Relaxed crystal structures

NaVWO6 (P-1), relaxed in r2SCAN:
{"group": "P-1", "cell": {"a": 5.078, "b": 7.278, "c": 7.246, "alpha": 90.05, "beta": 110.54, "gamma": 68.93}, "sites": [["Na", "2i", 0.5123, 0.2465, -0.0147], ["V", "2i", 0.8721, 0.1558, 0.6355], ["W", "2i", 0.1433, 0.3374, 0.3633], ["O", "2i", 0.5399, 0.239, 0.6678], ["O", "2i", 0.4542, 0.2579, 0.2903], ["O", "2i", 0.1324, 0.0918, 0.8558], ["O", "2i", 0.8391, 0.4152, 0.1365], ["O", "2i", 0.1148, 0.0966, 0.443], ["O", "2i", 0.8844, 0.4045, 0.5607]]}

NaVWO6 (P-1), relaxed in r2SCAN:
{"group": "P-1", "cell": {"a": 5.082, "b": 7.285, "c": 8.134, "alpha": 63.34, "beta": 99.19, "gamma": 68.99}, "sites": [["Na", "1d", 0.5, 0, 0], ["Na", "1e", 0.5, 0.5, 0], ["V", "2i", 0.8681, 0.0883, 0.6358], ["W", "2i", 0.1419, 0.4039, 0.3666], ["O", "2i", 0.5425, 0.1528, 0.6749], ["O", "2i", 0.4601, 0.3596, 0.3016], ["O", "2i", 0.1362, 0.9127, 0.8542], ["O", "2i", 0.8413, 0.596, 0.1361], ["O", "2i", 0.1182, 0.1237, 0.4433], ["O", "2i", 0.8876, 0.3731, 0.5603]]}
